Relaxed structures: Im-3m Li(110) on Cmcm BaPd(010)

9 cells of Li(110) on 4 of BaPd(010), with [1-12] along [100]; the film is strained by +3.3% and +2.2% in the plane and −2.3% along its normal. The learned potential PET-MAD placed the film on the substrate, for up to three pairs of terminations. DFT then relaxed up to 6 Å on each side of the interface, with the rest of the substrate held and the rest of the film rigid, and the same atoms of each slab alone.

The interface (Ba16Li45Pd16), relaxed in r2SCAN+rVV10:
77
Lattice="8.7894 0 0 0 9.2219 0 0 0 34.56" pbc="T T F"
Ba 2.198 1.16 6.721
Ba 6.592 1.16 6.721
Ba 2.198 5.771 6.721
Ba 6.592 5.771 6.721
Pd 4.391 3.467 7.701
Pd 8.786 3.467 7.701
Pd 4.391 8.078 7.701
Pd 8.786 8.078 7.701
Pd 0.003 1.16 9.202
Pd 4.398 1.16 9.202
Pd 0.003 5.771 9.202
Pd 4.398 5.771 9.202
Ba 2.195 3.462 10.041
Ba 6.59 3.462 10.041
Ba 2.195 8.073 10.041
Ba 6.59 8.073 10.041
Ba 4.395 1.145 12.588
Ba -0.001 1.151 12.611
Ba 0 5.772 12.611
Ba 4.397 5.774 12.591
Pd 2.192 3.465 13.403
Pd 6.596 3.476 13.409
Pd 2.19 8.073 13.403
Pd 6.599 8.066 13.408
Pd 2.216 1.174 15.107
Pd 6.576 1.166 15.093
Pd 2.214 5.756 15.11
Pd 6.58 5.753 15.145
Ba 4.398 3.455 15.717
Ba 0.002 3.462 15.794
Ba 0.005 8.072 15.824
Ba 4.394 8.065 15.757
Li 6.263 1.49 17.867
Li 2.474 1.657 17.853
Li 6.329 5.206 17.883
Li 2.57 5.398 17.881
Li 6.092 7.884 18.701
Li 2.736 8.201 18.735
Li 8.757 0.372 18.903
Li 0.068 6.485 18.871
Li 0.037 3.422 19.108
Li 4.409 3.426 20.173
Li 4.494 0.394 20.626
Li 4.355 6.462 20.631
Li 1.641 1.509 20.815
Li 7.131 2.183 20.806
Li 1.701 4.679 20.812
Li 7.213 5.337 20.816
Li 1.435 7.659 21.014
Li 7.382 8.401 21.009
Li 0.025 0.347 23.146
Li 5.885 1.372 23.146
Li 2.955 2.397 23.146
Li 0.025 3.421 23.146
Li 5.885 4.446 23.146
Li 2.955 5.471 23.146
Li 0.025 6.495 23.146
Li 5.885 7.52 23.146
Li 2.955 8.544 23.146
Li 4.426 0.339 25.523
Li 1.496 1.364 25.523
Li 7.356 2.389 25.523
Li 4.426 3.413 25.523
Li 1.496 4.438 25.523
Li 7.356 5.463 25.523
Li 4.426 6.487 25.523
Li 1.496 7.512 25.523
Li 7.356 8.537 25.523
Li 0.025 0.345 27.853
Li 5.885 1.369 27.853
Li 2.955 2.394 27.853
Li 0.025 3.419 27.853
Li 5.885 4.443 27.853
Li 2.955 5.468 27.853
Li 0.025 6.493 27.853
Li 5.885 7.517 27.853
Li 2.955 8.542 27.853

The strained slab of Im-3m Li(110) alone (Li45), relaxed in r2SCAN+rVV10:
45
Lattice="8.7894 0 0 0 9.2219 0 0 0 23.04" pbc="T T F"
Li 0.028 0.346 6.815
Li 5.888 1.371 6.815
Li 2.958 2.395 6.815
Li 0.028 3.42 6.815
Li 5.888 4.445 6.815
Li 2.958 5.469 6.815
Li 0.028 6.494 6.815
Li 5.888 7.519 6.815
Li 2.958 8.543 6.815
Li 4.427 0.342 9.144
Li 1.498 1.367 9.144
Li 7.357 2.392 9.144
Li 4.427 3.416 9.144
Li 1.498 4.441 9.144
Li 7.357 5.466 9.144
Li 4.427 6.49 9.144
Li 1.498 7.515 9.144
Li 7.357 8.54 9.144
Li 0.029 0.347 11.517
Li 5.888 1.372 11.517
Li 2.958 2.396 11.517
Li 0.029 3.421 11.517
Li 5.888 4.446 11.517
Li 2.958 5.47 11.517
Li 0.029 6.495 11.517
Li 5.888 7.52 11.517
Li 2.958 8.544 11.517
Li 4.429 0.339 13.895
Li 1.5 1.364 13.895
Li 7.359 2.388 13.895
Li 4.429 3.413 13.895
Li 1.5 4.438 13.895
Li 7.359 5.462 13.895
Li 4.429 6.487 13.895
Li 1.5 7.512 13.895
Li 7.359 8.536 13.895
Li 0.029 0.345 16.225
Li 5.888 1.369 16.225
Li 2.958 2.394 16.225
Li 0.029 3.418 16.225
Li 5.888 4.443 16.225
Li 2.958 5.468 16.225
Li 0.029 6.492 16.225
Li 5.888 7.517 16.225
Li 2.958 8.542 16.225
